Relaxed structures: Fm-3m HfN(100) on P41212 Ti5Si4(001)

9 cells of HfN(100) on 2 of Ti5Si4(001), with [01-1] along [110]; the film is strained by −1.4% and −1.4% in the plane and +0.6% along its normal. The learned potential PET-MAD placed the film on the substrate, for up to three pairs of terminations. DFT then relaxed up to 6 Å on each side of the interface, with the rest of the substrate held and the rest of the film rigid, and the same atoms of each slab alone.

The interface (54 Hf, 54 N, 32 Si and 40 Ti atoms), relaxed in r2SCAN+rVV10:
180
Lattice="6.6787 6.6787 0 -6.6787 6.6787 0 0 0 38.4" pbc="T T F"
Si -5.188 5.889 6.848
Si 1.491 5.889 6.848
Ti -0.103 0.994 7.158
Ti -3.391 4.314 7.232
Ti 3.288 4.314 7.232
Ti -0.103 7.673 7.158
Si 1.992 2.284 7.742
Si 1.992 8.963 7.742
Si -2.076 6.37 7.829
Si 4.603 6.37 7.829
Ti -0.01 4.422 8.365
Ti -0.01 11.101 8.365
Ti -2.178 2.222 8.637
Ti -2.178 8.901 8.637
Ti -4.351 6.715 9.193
Ti 2.328 6.715 9.193
Si 0.287 2.022 9.428
Si 0.287 8.701 9.428
Si -2.38 4.702 9.572
Si 4.299 4.702 9.572
Ti 2.348 3.311 10.152
Ti -1.004 6.71 10.212
Ti 5.675 6.71 10.212
Ti 2.348 9.99 10.152
Si 0.927 5.298 10.787
Si 0.927 11.976 10.787
Si -3.023 8.033 10.946
Si 3.656 8.033 10.946
Ti -1.04 3.318 11.313
Ti -1.04 9.996 11.313
Ti 1.143 1.149 11.713
Ti 1.143 7.827 11.713
Ti -3.357 5.646 12.096
Ti 3.322 5.646 12.096
Si 1.33 3.642 12.474
Si 1.33 10.321 12.474
Si -1.374 7.63 12.645
Si 5.304 7.63 12.645
Ti 3.306 9.032 13.218
Ti -0.011 12.353 13.17
Ti -0.006 5.641 13.259
Ti -3.393 9.011 13.29
Si -1.993 4.257 13.875
Si 2.07 6.927 13.89
Si -2.081 10.988 13.865
Si -4.696 6.957 13.997
Ti -0.021 9.099 14.234
Ti 0.014 2.27 14.391
Ti 2.17 11.141 14.785
Ti 2.138 4.495 14.871
Ti 4.486 6.759 14.988
Ti -2.358 6.611 15.201
Si -0.386 11.377 15.396
Si 2.32 8.621 15.533
Si -0.318 4.539 15.667
Si -4.301 8.631 15.695
Ti 0.481 6.901 15.818
Ti -2.329 3.177 16.372
Ti -5.629 6.556 16.367
Ti -2.544 10.237 16.503
Si -0.876 1.291 16.986
Ti 0.808 10.031 17.09
Si -3.694 5.186 17.169
Ti 3.313 7.025 17.292
Si -1.206 8.156 17.267
Si 1.531 5.198 17.395
Si 5.53 5.576 17.428
Ti 0.978 2.813 17.738
Ti -1.195 5.547 17.913
Ti -3.539 7.574 17.994
Ti 0.981 7.51 18.299
Si 2.852 9.384 18.412
Hf -1.347 2.904 19.721
Hf -3.615 5.219 19.926
Hf 0.904 5.181 20.032
Hf -5.858 7.402 19.959
N 0.835 2.957 20.093
N -1.362 5.172 20.128
Hf -1.348 7.496 20.072
Hf -3.569 9.694 20.062
Hf -1.373 11.882 20.102
N -3.596 7.432 20.163
Hf 0.784 9.729 20.189
N 3.127 5.177 20.314
N 0.887 7.444 20.334
Hf 3.146 7.357 20.26
N 5.329 7.446 20.29
N -1.377 9.7 20.309
N 3.128 9.668 20.268
N 0.857 11.901 20.287
N -1.36 2.974 22.346
N -3.594 5.215 22.336
N -5.801 7.441 22.331
Hf 0.832 2.978 22.394
Hf -1.37 5.175 22.375
N 0.864 5.199 22.384
Hf -3.59 7.419 22.386
N -1.372 7.425 22.39
N 3.088 7.428 22.436
N -3.612 9.638 22.35
N 0.867 9.656 22.407
N -1.359 11.898 22.39
Hf 3.096 5.174 22.51
Hf 0.838 7.413 22.466
Hf 5.338 7.453 22.493
Hf -1.386 9.668 22.508
Hf 3.124 9.685 22.478
Hf 0.868 11.902 22.484
Hf -1.364 2.988 24.702
N 0.863 2.971 24.699
Hf -3.584 5.199 24.693
N -1.364 5.212 24.695
Hf 0.852 5.188 24.704
Hf -5.825 7.429 24.691
N -3.596 7.429 24.704
Hf -1.371 7.427 24.703
N 0.859 7.427 24.744
Hf 3.099 7.429 24.698
Hf -3.586 9.664 24.686
Hf 0.856 9.671 24.698
N 3.086 9.655 24.742
Hf -1.365 11.88 24.698
N 3.07 5.211 24.766
N 5.318 7.439 24.763
N -1.363 9.641 24.766
N 0.874 11.892 24.758
N -1.365 2.977 26.97
Hf 0.862 2.977 26.97
N -3.591 5.203 26.97
Hf -1.365 5.203 26.97
N 0.861 5.203 26.97
Hf 3.088 5.203 26.97
N -5.817 7.43 26.97
Hf -3.591 7.43 26.97
N -1.365 7.43 26.97
Hf 0.861 7.43 26.97
N 3.088 7.43 26.97
Hf 5.314 7.43 26.97
N -3.591 9.656 26.97
Hf -1.365 9.656 26.97
N 0.861 9.656 26.97
Hf 3.088 9.656 26.97
N -1.365 11.882 26.97
Hf 0.861 11.882 26.97
Hf -1.365 2.976 29.231
N 0.863 2.976 29.245
Hf -3.591 5.202 29.231
N -1.364 5.203 29.245
Hf 0.862 5.202 29.231
N 3.089 5.203 29.245
Hf -5.817 7.429 29.231
N -3.59 7.429 29.245
Hf -1.365 7.429 29.231
N 0.863 7.429 29.245
Hf 3.088 7.429 29.231
N 5.315 7.429 29.245
Hf -3.591 9.655 29.231
N -1.364 9.655 29.245
Hf 0.862 9.655 29.231
N 3.089 9.655 29.245
Hf -1.365 11.881 29.231
N 0.863 11.881 29.245
Hf 0.864 2.978 31.398
Hf -1.362 5.204 31.398
Hf 3.091 5.204 31.398
Hf -3.588 7.43 31.398
Hf 0.864 7.43 31.398
Hf 5.317 7.43 31.398
Hf -1.362 9.656 31.398
Hf 3.091 9.656 31.398
Hf 0.864 11.883 31.398
N -1.362 2.977 31.615
N -3.588 5.203 31.615
N 0.864 5.204 31.615
N -5.814 7.43 31.615
N -1.362 7.43 31.615
N 3.091 7.43 31.615
N -3.588 9.656 31.615
N 0.864 9.656 31.615
N -1.362 11.882 31.615

The strained slab of Fm-3m HfN(100) alone (54 Hf and 54 N atoms), relaxed in r2SCAN+rVV10:
108
Lattice="6.6787 6.6787 0 -6.6787 6.6787 0 0 0 25.6" pbc="T T F"
N 0.846 2.974 7.08
N -1.38 5.2 7.08
N 3.072 5.2 7.08
N -3.607 7.427 7.079
N 0.846 7.427 7.079
N 5.298 7.427 7.079
N -1.38 9.653 7.08
N 3.072 9.653 7.08
N 0.846 11.879 7.08
Hf -1.38 2.974 7.277
Hf -3.607 5.201 7.277
Hf 0.846 5.201 7.277
Hf -5.833 7.427 7.277
Hf -1.38 7.427 7.277
Hf 3.072 7.427 7.277
Hf -3.607 9.653 7.277
Hf 0.846 9.653 7.277
Hf -1.38 11.879 7.277
N -1.38 2.975 9.372
N -3.606 5.201 9.373
N 0.846 5.201 9.373
N -5.833 7.427 9.373
N -1.38 7.427 9.373
N 3.072 7.427 9.373
N -3.606 9.654 9.372
N 0.846 9.654 9.373
N -1.38 11.879 9.373
Hf 0.846 2.974 9.477
Hf -1.38 5.201 9.477
Hf 3.072 5.201 9.477
Hf -3.606 7.427 9.477
Hf 0.846 7.427 9.477
Hf 5.298 7.427 9.477
Hf -1.38 9.653 9.477
Hf 3.072 9.653 9.477
Hf 0.846 11.88 9.477
Hf -1.38 2.975 11.611
Hf -3.606 5.201 11.611
Hf 0.846 5.201 11.611
Hf -5.832 7.428 11.611
Hf -1.38 7.427 11.611
Hf 3.073 7.427 11.611
Hf -3.606 9.653 11.611
Hf 0.847 9.654 11.611
Hf -1.38 11.88 11.611
N 0.846 2.975 11.739
N -1.38 5.201 11.739
N 3.073 5.201 11.739
N -3.606 7.427 11.739
N 0.846 7.427 11.739
N 5.299 7.428 11.739
N -1.38 9.654 11.739
N 3.073 9.654 11.739
N 0.846 11.88 11.739
N -1.38 2.975 13.929
Hf 0.846 2.975 13.929
N -3.606 5.201 13.929
Hf -1.38 5.201 13.929
N 0.846 5.201 13.929
Hf 3.073 5.201 13.929
N -5.832 7.428 13.929
Hf -3.606 7.428 13.929
N -1.38 7.428 13.929
Hf 0.847 7.428 13.929
N 3.073 7.428 13.929
Hf 5.299 7.428 13.929
N -3.606 9.654 13.929
Hf -1.38 9.654 13.929
N 0.846 9.654 13.929
Hf 3.073 9.654 13.929
N -1.38 11.88 13.929
Hf 0.847 11.88 13.929
Hf -1.38 2.974 16.19
N 0.848 2.974 16.204
Hf -3.606 5.2 16.19
N -1.378 5.2 16.204
Hf 0.847 5.2 16.19
N 3.074 5.2 16.204
Hf -5.832 7.427 16.19
N -3.605 7.427 16.204
Hf -1.38 7.427 16.19
N 0.848 7.427 16.204
Hf 3.073 7.427 16.19
N 5.3 7.427 16.204
Hf -3.606 9.653 16.19
N -1.378 9.653 16.204
Hf 0.847 9.653 16.19
N 3.074 9.653 16.204
Hf -1.38 11.879 16.19
N 0.848 11.879 16.204
Hf 0.849 2.975 18.357
Hf -1.377 5.202 18.357
Hf 3.076 5.202 18.357
Hf -3.603 7.428 18.357
Hf 0.85 7.428 18.357
Hf 5.302 7.428 18.357
Hf -1.377 9.654 18.357
Hf 3.076 9.654 18.357
Hf 0.85 11.88 18.357
N -1.377 2.975 18.574
N -3.603 5.201 18.574
N 0.849 5.201 18.574
N -5.83 7.428 18.574
N -1.377 7.428 18.574
N 3.075 7.428 18.574
N -3.603 9.654 18.574
N 0.849 9.654 18.574
N -1.377 11.88 18.574

The interface (54 Hf, 54 N, 32 Si and 40 Ti atoms), relaxed in r2SCAN+rVV10:
180
Lattice="6.6787 6.6787 0 -6.6787 6.6787 0 0 0 38.4" pbc="T T F"
Si -1.523 2.876 6.816
Si -1.523 9.555 6.816
Ti -3.345 7.693 6.904
Ti 3.333 7.693 6.904
Si -5.164 5.889 7.196
Si 1.514 5.889 7.196
Ti -0.052 1.047 7.659
Ti -3.32 4.354 7.723
Ti 3.359 4.354 7.723
Ti -0.052 7.725 7.659
Si 1.943 2.44 8.373
Si -1.94 6.331 8.442
Si 4.739 6.331 8.442
Si 1.943 9.119 8.373
Ti -0.025 4.37 8.715
Ti -0.026 11.049 8.715
Ti -2.202 8.864 9.232
Ti 4.477 8.864 9.232
Ti -4.337 6.73 9.672
Ti 2.342 6.73 9.672
Si 0.281 2.024 9.996
Si 0.281 8.703 9.996
Si -2.374 4.701 10.133
Si 4.305 4.701 10.133
Ti 2.358 3.323 10.73
Ti 2.358 10.002 10.73
Ti -0.988 6.707 10.781
Ti 5.69 6.707 10.781
Si 0.943 5.302 11.307
Si 0.943 11.981 11.307
Si -3.032 8.018 11.5
Si 3.647 8.018 11.5
Ti -1.033 3.322 11.865
Ti -1.033 10.001 11.865
Ti 1.143 1.143 12.254
Ti 1.143 7.822 12.254
Ti -3.357 5.646 12.644
Ti 3.322 5.646 12.644
Si 1.372 3.665 13.046
Si 1.34 10.33 13.013
Si -1.391 7.595 13.215
Si 5.307 7.668 13.169
Ti -0.022 5.623 13.684
Ti 0.025 12.389 13.69
Ti -3.347 9.021 13.79
Ti 3.221 8.95 13.919
Si -1.976 10.965 14.302
Si -2.014 4.254 14.362
Si -4.632 6.956 14.477
Si 1.905 6.893 14.643
Ti -0.046 9.116 14.803
Ti 0.089 2.289 14.856
Ti 2.123 11.179 15.306
Ti 2.256 4.449 15.428
Ti 4.419 6.748 15.479
Ti -2.253 6.621 15.793
Si -0.253 4.686 15.989
Si -0.442 11.499 15.96
Si -4.14 8.549 16.139
Si 1.936 8.615 16.399
Ti -2.626 3.184 16.694
Ti -5.698 6.655 16.763
Ti -2.194 9.918 16.784
Si -0.971 1.471 17.206
Si -0.402 8.264 17.427
Ti 0.961 3.014 17.629
Si -3.661 5.382 17.635
Ti 0.9 6.12 17.87
Ti 0.805 10.706 17.932
Ti 5.083 5.909 18.013
Ti -1.314 4.514 18.215
Si 2.929 4.501 18.252
Hf -1.385 1.971 19.899
Hf -5.802 6.432 19.902
Hf -3.64 8.681 19.925
Hf 0.829 8.609 20.01
Hf -3.612 4.166 20.073
Hf -1.419 6.496 20.09
Hf -1.405 10.803 20.087
N 0.844 1.985 20.156
Hf 0.85 4.226 20.188
N 0.861 6.439 20.183
Hf 3.057 6.447 20.193
N 5.287 6.415 20.153
N 3.067 8.63 20.249
N 0.836 10.843 20.15
N -1.392 4.208 20.27
N -3.628 6.51 20.305
N -1.429 8.643 20.278
N 3.062 4.182 20.401
N -1.379 1.974 22.343
N -5.853 6.417 22.314
Hf 0.846 1.967 22.447
N -3.624 4.219 22.372
Hf -1.417 4.182 22.434
N 0.818 4.216 22.433
N -1.388 6.42 22.369
N 3.07 6.424 22.4
Hf 5.299 6.449 22.406
Hf 0.843 6.461 22.446
N -3.629 8.658 22.353
N 0.825 8.664 22.351
N -1.374 10.894 22.378
Hf 0.85 10.867 22.393
Hf 3.07 4.176 22.524
Hf -3.637 6.458 22.458
Hf -1.42 8.658 22.485
Hf 3.071 8.662 22.476
Hf -1.399 1.973 24.697
N 0.825 1.978 24.726
Hf -3.621 4.194 24.688
N -1.387 4.211 24.726
Hf 0.833 4.192 24.706
Hf -5.843 6.438 24.686
N -3.623 6.417 24.74
Hf -1.401 6.443 24.694
N 0.825 6.419 24.724
Hf 3.068 6.447 24.685
N 5.297 6.421 24.712
Hf -3.614 8.653 24.701
Hf 0.838 8.661 24.688
N 3.06 8.661 24.745
Hf -1.392 10.873 24.697
N 0.83 10.894 24.704
N 3.056 4.215 24.764
N -1.381 8.657 24.751
N -1.392 1.979 26.965
Hf 0.834 1.979 26.965
N -3.618 4.206 26.965
Hf -1.392 4.206 26.965
N 0.834 4.206 26.965
Hf 3.061 4.206 26.965
N -5.844 6.432 26.965
Hf -3.618 6.432 26.965
N -1.392 6.432 26.965
Hf 0.835 6.432 26.965
N 3.061 6.432 26.965
Hf 5.287 6.432 26.965
N -3.618 8.658 26.965
Hf -1.392 8.658 26.965
N 0.835 8.658 26.965
Hf 3.061 8.658 26.965
N -1.392 10.884 26.965
Hf 0.834 10.884 26.965
Hf -1.392 1.979 29.226
N 0.836 1.979 29.24
Hf -3.618 4.205 29.226
N -1.391 4.205 29.24
Hf 0.835 4.205 29.226
N 3.062 4.205 29.24
Hf -5.844 6.431 29.226
N -3.617 6.431 29.24
Hf -1.392 6.431 29.226
N 0.836 6.431 29.24
Hf 3.061 6.431 29.226
N 5.288 6.431 29.24
Hf -3.618 8.657 29.226
N -1.391 8.657 29.24
Hf 0.835 8.657 29.226
N 3.062 8.657 29.24
Hf -1.392 10.883 29.226
N 0.836 10.884 29.24
Hf 0.837 1.98 31.393
Hf -1.389 4.206 31.393
Hf 3.064 4.206 31.393
Hf -3.615 6.432 31.393
Hf 0.837 6.432 31.393
Hf 5.29 6.432 31.393
Hf -1.389 8.659 31.393
Hf 3.064 8.659 31.393
Hf 0.837 10.885 31.393
N -1.389 1.979 31.61
N -3.615 4.206 31.61
N 0.837 4.206 31.61
N -5.842 6.432 31.61
N -1.389 6.432 31.61
N 3.063 6.432 31.61
N -3.615 8.658 31.61
N 0.837 8.658 31.61
N -1.389 10.884 31.61

The interface (54 Hf, 54 N, 32 Si and 40 Ti atoms), relaxed in r2SCAN+rVV10:
180
Lattice="6.6787 6.6787 0 -6.6787 6.6787 0 0 0 38.4" pbc="T T F"
Ti 2.132 4.404 6.698
Ti 2.132 11.082 6.698
Si -0.348 4.856 7.156
Si -0.348 11.535 7.156
Ti -2.399 6.627 7.274
Ti 4.28 6.627 7.274
Si -4.144 8.606 7.474
Si 2.535 8.606 7.474
Ti -2.258 3.427 8.027
Ti -2.258 10.106 8.027
Ti -5.616 6.709 8.129
Ti 1.062 6.709 8.129
Si -0.939 1.372 8.745
Si -0.939 8.051 8.745
Si -3.679 5.273 8.88
Si 3 5.273 8.88
Ti 1.043 3.377 9.14
Ti 1.043 10.056 9.14
Ti -1.138 5.537 9.6
Ti -1.138 12.216 9.6
Ti -3.3 7.701 10.027
Ti 3.379 7.701 10.027
Si -1.327 3.057 10.378
Si -1.327 9.735 10.378
Si -5.309 5.729 10.554
Si 1.37 5.729 10.554
Ti -0.024 0.992 11.105
Ti -0.024 7.671 11.105
Ti -3.312 4.324 11.197
Ti 3.367 4.324 11.197
Si 1.964 2.391 11.7
Si 1.964 9.07 11.7
Si -2 6.374 11.877
Si 4.679 6.374 11.877
Ti -0.017 4.372 12.255
Ti -0.017 11.051 12.255
Ti -2.196 2.196 12.645
Ti -2.196 8.875 12.645
Ti -4.382 6.671 13.032
Ti 2.351 6.729 13.081
Si 0.324 1.984 13.387
Si 0.326 8.677 13.418
Si -2.403 4.717 13.598
Si 4.308 4.745 13.593
Ti 2.357 3.337 14.084
Ti -0.993 6.703 14.167
Ti 2.316 10.009 14.154
Ti 5.656 6.747 14.283
Si 0.953 5.352 14.707
Si -3.088 7.963 14.832
Si 0.964 12.003 14.826
Si 3.624 8.085 15.051
Ti -0.922 3.305 15.156
Ti -0.964 10.03 15.224
Ti 1.15 1.172 15.67
Ti 1.099 7.839 15.741
Ti 3.308 5.72 16.029
Ti -3.278 5.53 16.135
Si 1.436 3.857 16.383
Si -1.476 7.565 16.503
Si 1.333 10.341 16.563
Si 5.341 7.833 16.745
Ti -3.363 9.158 17.015
Ti -0.126 5.628 17.098
Ti 0.08 12.463 17.251
Si -1.661 3.787 17.607
Si -1.972 11.088 17.626
Ti 3.065 8.888 17.665
Si -4.406 6.981 17.872
Ti 0.73 2.312 18.134
Ti -0.459 9.122 18.067
Si 1.327 7.153 18.387
Hf -3.305 4.844 19.628
Hf -3.272 9.194 19.947
Hf 1.169 4.754 20.006
Hf -1.173 2.59 20.224
Hf 3.434 6.92 20.182
Hf -1.033 6.963 20.179
N 3.376 9.254 20.22
Hf -1.044 11.411 20.224
N 1.121 2.525 20.273
N 3.379 4.731 20.347
Hf -5.526 6.948 20.323
N -1.013 9.197 20.273
Hf 1.255 9.241 20.305
N -1.136 4.787 20.401
N -3.225 6.954 20.385
N 5.602 6.967 20.372
N 1.238 11.441 20.386
N 1.205 6.949 20.478
N 1.154 4.742 22.447
N -1.045 2.528 22.492
Hf 1.181 2.553 22.509
N -5.508 7.002 22.525
N -1.039 6.997 22.471
N 3.406 6.997 22.453
N -3.284 9.195 22.45
Hf -1.073 9.205 22.519
N 1.163 9.203 22.525
N -1.046 11.424 22.485
Hf 3.384 4.741 22.583
N -3.281 4.753 22.567
Hf -1.083 4.774 22.566
Hf 1.191 6.941 22.592
Hf -3.269 6.959 22.566
Hf 5.618 6.964 22.587
Hf 3.405 9.242 22.571
Hf 1.204 11.454 22.599
Hf -1.059 2.538 24.794
N 1.171 2.527 24.835
Hf -3.275 4.764 24.84
Hf 1.179 4.759 24.808
Hf -5.503 6.979 24.791
Hf -1.056 6.975 24.808
Hf 3.398 6.968 24.794
Hf -3.279 9.22 24.809
N -1.052 9.204 24.836
Hf 1.176 9.209 24.802
N 3.399 9.211 24.848
Hf -1.068 11.437 24.793
N -1.052 4.749 24.858
N 3.396 4.745 24.863
N -3.281 6.993 24.856
N 1.167 6.991 24.864
N 5.625 6.998 24.869
N 1.177 11.424 24.872
N -1.054 2.53 27.083
Hf 1.172 2.53 27.083
N -3.28 4.756 27.083
Hf -1.054 4.756 27.083
N 1.172 4.756 27.083
Hf 3.398 4.756 27.083
N -5.507 6.983 27.083
Hf -3.28 6.983 27.083
N -1.054 6.983 27.083
Hf 1.172 6.983 27.083
N 3.398 6.983 27.083
Hf 5.625 6.983 27.083
N -3.28 9.209 27.083
Hf -1.054 9.209 27.083
N 1.172 9.209 27.083
Hf 3.398 9.209 27.083
N -1.054 11.435 27.083
Hf 1.172 11.435 27.083
Hf -1.054 2.529 29.345
Hf -3.28 4.756 29.345
Hf 1.172 4.756 29.345
Hf -5.506 6.982 29.345
Hf -1.054 6.982 29.345
Hf 3.398 6.982 29.345
Hf -3.28 9.208 29.345
Hf 1.172 9.208 29.345
Hf -1.054 11.434 29.345
N 1.173 2.529 29.358
N -1.053 4.756 29.358
N 3.4 4.756 29.358
N -3.279 6.982 29.358
N 1.173 6.982 29.358
N 5.626 6.982 29.358
N -1.053 9.208 29.358
N 3.4 9.208 29.358
N 1.173 11.434 29.358
Hf 1.175 2.531 31.512
Hf -1.051 4.757 31.512
Hf 3.401 4.757 31.512
Hf -3.277 6.983 31.512
Hf 1.175 6.983 31.512
Hf 5.628 6.983 31.512
Hf -1.051 9.209 31.512
Hf 3.401 9.209 31.512
Hf 1.175 11.435 31.512
N -1.052 2.53 31.729
N -3.278 4.757 31.729
N 1.175 4.757 31.729
N -5.504 6.983 31.729
N -1.051 6.983 31.729
N 3.401 6.983 31.729
N -3.278 9.209 31.729
N 1.175 9.209 31.729
N -1.052 11.435 31.729
